Relaxed crystal structures

La2NiO3F2 (C2/c), relaxed in r2SCAN+U:
{"group": "C2/c", "cell": {"a": 13.045, "b": 5.753, "c": 5.739, "beta": 92.52}, "sites": [["La", "8f", 0.8913, 0.2135, 0.9747], ["Ni", "4c", 0.25, 0.25, 0], ["O", "4e", 0, 0.0238, 0.25], ["O", "8f", 0.2266, 0.0275, 0.2773], ["F", "8f", 0.409, 0.1362, 0.0419]]}

La16Ni7CrO24F16 (P-1), relaxed in r2SCAN+U:
{"group": "P-1", "cell": {"a": 7.142, "b": 11.505, "c": 11.487, "alpha": 89.85, "beta": 92.21, "gamma": 66.55}, "sites": [["Cr", "1a", 0, 0, 0], ["Ni", "1c", 0, 0.5, 0], ["Ni", "1b", 0, 0, 0.5], ["Ni", "1g", 0, 0.5, 0.5], ["Ni", "2i", -0.0009, 0.2507, 0.2499], ["Ni", "2i", -0.0024, 0.2492, 0.749], ["La", "2i", 0.2834, 0.1638, 0.9852], ["La", "2i", 0.2842, 0.6583, 0.9867], ["La", "2i", 0.2823, 0.1612, 0.4873], ["La", "2i", 0.2837, 0.6605, 0.4882], ["La", "2i", 0.2867, 0.9476, 0.2378], ["La", "2i", 0.2805, 0.4485, 0.2382], ["La", "2i", 0.2814, 0.9473, 0.736], ["La", "2i", 0.2836, 0.446, 0.7372], ["O", "2i", 0.5021, 0.0152, 0.124], ["O", "2i", 0.4992, 0.5131, 0.1261], ["O", "2i", 0.4996, 0.0112, 0.6245], ["O", "2i", 0.5, 0.5116, 0.6249], ["O", "2i", 0.9559, 0.902, 0.1385], ["O", "2i", 0.9517, 0.402, 0.1403], ["O", "2i", 0.9524, 0.9004, 0.6392], ["O", "2i", 0.952, 0.4, 0.6381], ["O", "2i", 0.9562, 0.8725, 0.8904], ["O", "2i", 0.9548, 0.371, 0.888], ["O", "2i", 0.9521, 0.8738, 0.3892], ["O", "2i", 0.9523, 0.3737, 0.3882], ["F", "2i", 0.3658, 0.8357, 0.041], ["F", "2i", 0.3077, 0.3706, 0.0233], ["F", "2i", 0.3174, 0.8635, 0.5209], ["F", "2i", 0.3166, 0.3639, 0.5203], ["F", "2i", 0.316, 0.228, 0.2713], ["F", "2i", 0.3184, 0.7289, 0.2755], ["F", "2i", 0.3124, 0.2253, 0.7666], ["F", "2i", 0.3181, 0.7275, 0.7708]]}

La16Ni7VO24F16 (P-1), relaxed in r2SCAN+U:
{"group": "P-1", "cell": {"a": 7.132, "b": 11.525, "c": 11.516, "alpha": 89.96, "beta": 92.46, "gamma": 66.12}, "sites": [["V", "1a", 0, 0, 0], ["Ni", "1c", 0, 0.5, 0], ["Ni", "1b", 0, 0, 0.5], ["Ni", "1g", 0, 0.5, 0.5], ["Ni", "2i", 0.0001, 0.2515, 0.2506], ["Ni", "2i", 0.0003, 0.25, 0.7491], ["La", "2i", 0.2835, 0.1619, 0.986], ["La", "2i", 0.2819, 0.6596, 0.9856], ["La", "2i", 0.2822, 0.1616, 0.4871], ["La", "2i", 0.2828, 0.6611, 0.4872], ["La", "2i", 0.2827, 0.9488, 0.2382], ["La", "2i", 0.282, 0.4483, 0.237], ["La", "2i", 0.2837, 0.9474, 0.7359], ["La", "2i", 0.2842, 0.4466, 0.7363], ["O", "2i", 0.4995, 0.0127, 0.1248], ["O", "2i", 0.4992, 0.5132, 0.1253], ["O", "2i", 0.5005, 0.0117, 0.6247], ["O", "2i", 0.5006, 0.5119, 0.6249], ["O", "2i", 0.9512, 0.8996, 0.1422], ["O", "2i", 0.9525, 0.4034, 0.14], ["O", "2i", 0.9538, 0.9005, 0.6389], ["O", "2i", 0.9539, 0.4005, 0.639], ["O", "2i", 0.9525, 0.8678, 0.8875], ["O", "2i", 0.9542, 0.3718, 0.8896], ["O", "2i", 0.9526, 0.8725, 0.3902], ["O", "2i", 0.9529, 0.3728, 0.3895], ["F", "2i", 0.3146, 0.8628, 0.0224], ["F", "2i", 0.3191, 0.3634, 0.0223], ["F", "2i", 0.3184, 0.8633, 0.521], ["F", "2i", 0.3178, 0.3638, 0.5211], ["F", "2i", 0.3184, 0.2285, 0.2728], ["F", "2i", 0.318, 0.7285, 0.2731], ["F", "2i", 0.3198, 0.2271, 0.7706], ["F", "2i", 0.3189, 0.7272, 0.7713]]}

SrLa15Ni8O24F16 (P1), relaxed in r2SCAN+U:
{"group": "P1", "cell": {"a": 7.145, "b": 11.496, "c": 11.39, "alpha": 90.03, "beta": 91.84, "gamma": 66.23}, "sites": [["Ni", "1a", 0, 0, 0], ["Ni", "1a", -0.0003, 0.4995, -0.0006], ["Ni", "1a", -0.0011, -0.0002, 0.4996], ["Ni", "1a", 0.001, 0.4987, 0.4993], ["Ni", "1a", -0.0029, 0.2484, 0.2497], ["Ni", "1a", 0.0006, 0.749, 0.7485], ["Ni", "1a", -0.0005, 0.2492, 0.7504], ["Ni", "1a", 0.0041, 0.7491, 0.2489], ["Sr", "1a", 0.2839, 0.941, 0.2373], ["La", "1a", 0.285, 0.1595, 0.9917], ["La", "1a", 0.2823, 0.6619, 0.9893], ["La", "1a", 0.2851, 0.1581, 0.4859], ["La", "1a", 0.2835, 0.6611, 0.4883], ["La", "1a", 0.2828, 0.4464, 0.2388], ["La", "1a", 0.2849, 0.9448, 0.7398], ["La", "1a", 0.2838, 0.4463, 0.7387], ["La", "1a", 0.7134, 0.8398, 0.0116], ["La", "1a", 0.717, 0.3375, 0.0108], ["La", "1a", 0.7128, 0.8387, 0.508], ["La", "1a", 0.7183, 0.3367, 0.5089], ["La", "1a", 0.7142, 0.0537, 0.7593], ["La", "1a", 0.7166, 0.5516, 0.76], ["La", "1a", 0.7169, 0.0521, 0.2603], ["La", "1a", 0.7148, 0.5538, 0.2599], ["O", "1a", 0.5079, 0.0127, 0.1206], ["O", "1a", 0.4995, 0.5102, 0.1243], ["O", "1a", 0.4984, 0.0093, 0.6255], ["O", "1a", 0.5006, 0.5092, 0.6242], ["O", "1a", 0.5001, 0.9889, 0.8733], ["O", "1a", 0.4989, 0.4898, 0.8743], ["O", "1a", 0.5068, 0.9906, 0.3779], ["O", "1a", 0.5003, 0.4882, 0.3747], ["O", "1a", 0.9539, 0.8971, 0.1341], ["O", "1a", 0.9525, 0.3969, 0.1372], ["O", "1a", 0.9542, 0.8985, 0.634], ["O", "1a", 0.9534, 0.3955, 0.6361], ["O", "1a", 0.0467, 0.0999, 0.8632], ["O", "1a", 0.0469, 0.6022, 0.8625], ["O", "1a", 0.0347, 0.1051, 0.3673], ["O", "1a", 0.0466, 0.6026, 0.3629], ["O", "1a", 0.9534, 0.8763, 0.8852], ["O", "1a", 0.9516, 0.3746, 0.8853], ["O", "1a", 0.957, 0.8752, 0.388], ["O", "1a", 0.9525, 0.3742, 0.3842], ["O", "1a", 0.0336, 0.1299, 0.1098], ["O", "1a", 0.0477, 0.6243, 0.1135], ["O", "1a", 0.0458, 0.1212, 0.6131], ["O", "1a", 0.0482, 0.6239, 0.6135], ["F", "1a", 0.3161, 0.8655, 0.0144], ["F", "1a", 0.3153, 0.3647, 0.0182], ["F", "1a", 0.3192, 0.863, 0.5201], ["F", "1a", 0.3155, 0.3636, 0.5172], ["F", "1a", 0.3146, 0.2268, 0.2672], ["F", "1a", 0.3165, 0.7229, 0.2688], ["F", "1a", 0.3162, 0.2267, 0.7689], ["F", "1a", 0.3165, 0.7254, 0.767], ["F", "1a", 0.6796, 0.1379, 0.9746], ["F", "1a", 0.6831, 0.6345, 0.9815], ["F", "1a", 0.6807, 0.1356, 0.4872], ["F", "1a", 0.6841, 0.6334, 0.481], ["F", "1a", 0.6834, 0.7716, 0.7301], ["F", "1a", 0.6836, 0.2731, 0.7312], ["F", "1a", 0.6874, 0.7727, 0.232], ["F", "1a", 0.6767, 0.2739, 0.2314]]}

La16Ni7GaO24F16 (P-1), relaxed in r2SCAN+U:
{"group": "P-1", "cell": {"a": 7.147, "b": 11.48, "c": 11.489, "alpha": 89.59, "beta": 92.23, "gamma": 66.85}, "sites": [["Ga", "1a", 0, 0, 0], ["Ni", "1c", 0, 0.5, 0], ["Ni", "1b", 0, 0, 0.5], ["Ni", "1g", 0, 0.5, 0.5], ["Ni", "2i", 0.0047, 0.2519, 0.2544], ["Ni", "2i", 0.0024, 0.2461, 0.7506], ["La", "2i", 0.2892, 0.1613, 0.9849], ["La", "2i", 0.2756, 0.6601, 0.9821], ["La", "2i", 0.282, 0.1621, 0.491], ["La", "2i", 0.2856, 0.6586, 0.487], ["La", "2i", 0.2823, 0.9487, 0.2426], ["La", "2i", 0.278, 0.4519, 0.2324], ["La", "2i", 0.2905, 0.9403, 0.7364], ["La", "2i", 0.2798, 0.4478, 0.7371], ["O", "2i", 0.497, 0.0141, 0.1264], ["O", "2i", 0.5009, 0.5189, 0.1227], ["O", "2i", 0.5007, 0.0091, 0.6241], ["O", "2i", 0.5022, 0.5109, 0.6258], ["O", "2i", 0.9464, 0.913, 0.1351], ["O", "2i", 0.9606, 0.3992, 0.1434], ["O", "2i", 0.9494, 0.8994, 0.6373], ["O", "2i", 0.9553, 0.3979, 0.6394], ["O", "2i", 0.9543, 0.8771, 0.8949], ["O", "2i", 0.9656, 0.3633, 0.8889], ["O", "2i", 0.9479, 0.8784, 0.3848], ["O", "2i", 0.9526, 0.3741, 0.3913], ["F", "2i", 0.2958, 0.8749, 0.0254], ["F", "2i", 0.4001, 0.3165, 0.0582], ["F", "2i", 0.3149, 0.8638, 0.5175], ["F", "2i", 0.3182, 0.3639, 0.5237], ["F", "2i", 0.3194, 0.2305, 0.2803], ["F", "2i", 0.3105, 0.7306, 0.271], ["F", "2i", 0.3229, 0.2245, 0.7691], ["F", "2i", 0.3023, 0.7237, 0.762]]}

La16Ni7VO24F16 (P1), relaxed in r2SCAN+U:
{"group": "P1", "cell": {"a": 7.135, "b": 11.484, "c": 11.501, "alpha": 89.91, "beta": 92.41, "gamma": 67.08}, "sites": [["Ni", "1a", 0, 0, 0], ["Ni", "1a", -0.0007, 0.4993, -0.001], ["Ni", "1a", -0.0001, -0.0007, 0.5015], ["Ni", "1a", -0.0006, 0.4986, 0.5001], ["Ni", "1a", 0.9967, 0.2526, 0.2507], ["Ni", "1a", 0.0027, 0.7457, 0.7496], ["V", "1a", 0.9945, 0.247, 0.7465], ["Ni", "1a", 0.0048, 0.7507, 0.2538], ["La", "1a", 0.2811, 0.1599, 0.9869], ["La", "1a", 0.2836, 0.6599, 0.9857], ["La", "1a", 0.2878, 0.1567, 0.4856], ["La", "1a", 0.2816, 0.6607, 0.4897], ["La", "1a", 0.2787, 0.9496, 0.2319], ["La", "1a", 0.2748, 0.45, 0.2373], ["La", "1a", 0.2855, 0.9425, 0.738], ["La", "1a", 0.2881, 0.4433, 0.7382], ["La", "1a", 0.7267, 0.8361, 0.0191], ["La", "1a", 0.7124, 0.3407, 0.0167], ["La", "1a", 0.7151, 0.8393, 0.5119], ["La", "1a", 0.7085, 0.3403, 0.5054], ["La", "1a", 0.7207, 0.0451, 0.7687], ["La", "1a", 0.7168, 0.5531, 0.761], ["La", "1a", 0.7222, 0.0509, 0.2638], ["La", "1a", 0.7114, 0.5578, 0.2623], ["O", "1a", 0.5031, 0.0172, 0.1236], ["O", "1a", 0.4964, 0.5139, 0.1259], ["O", "1a", 0.5008, 0.0099, 0.6262], ["O", "1a", 0.5012, 0.5089, 0.6245], ["O", "1a", 0.4982, 0.9802, 0.8782], ["O", "1a", 0.5028, 0.4854, 0.8739], ["O", "1a", 0.4984, 0.9879, 0.3749], ["O", "1a", 0.4952, 0.4904, 0.3746], ["O", "1a", 0.9605, 0.9002, 0.1446], ["O", "1a", 0.9458, 0.4059, 0.1402], ["O", "1a", 0.9555, 0.8984, 0.6398], ["O", "1a", 0.9506, 0.394, 0.6393], ["O", "1a", 0.0401, 0.1034, 0.8534], ["O", "1a", 0.0517, 0.5921, 0.8579], ["O", "1a", 0.0459, 0.1001, 0.3627], ["O", "1a", 0.0474, 0.5992, 0.3632], ["O", "1a", 0.9636, 0.8653, 0.8888], ["O", "1a", 0.9521, 0.3659, 0.8822], ["O", "1a", 0.9528, 0.8732, 0.3925], ["O", "1a", 0.946, 0.3763, 0.388], ["O", "1a", 0.0385, 0.1335, 0.1107], ["O", "1a", 0.0446, 0.6298, 0.111], ["O", "1a", 0.0484, 0.1274, 0.614], ["O", "1a", 0.0501, 0.6215, 0.613], ["F", "1a", 0.3963, 0.8176, 0.0563], ["F", "1a", 0.3, 0.3707, 0.0255], ["F", "1a", 0.3168, 0.8637, 0.5246], ["F", "1a", 0.3145, 0.3618, 0.5201], ["F", "1a", 0.312, 0.2297, 0.2731], ["F", "1a", 0.3203, 0.7303, 0.2814], ["F", "1a", 0.2974, 0.2238, 0.7631], ["F", "1a", 0.324, 0.723, 0.7688], ["F", "1a", 0.605, 0.1821, 0.9413], ["F", "1a", 0.6991, 0.6273, 0.9718], ["F", "1a", 0.683, 0.1347, 0.4788], ["F", "1a", 0.6846, 0.6342, 0.4826], ["F", "1a", 0.6847, 0.771, 0.7268], ["F", "1a", 0.6904, 0.2666, 0.72], ["F", "1a", 0.6942, 0.7761, 0.2387], ["F", "1a", 0.6775, 0.2736, 0.2319]]}
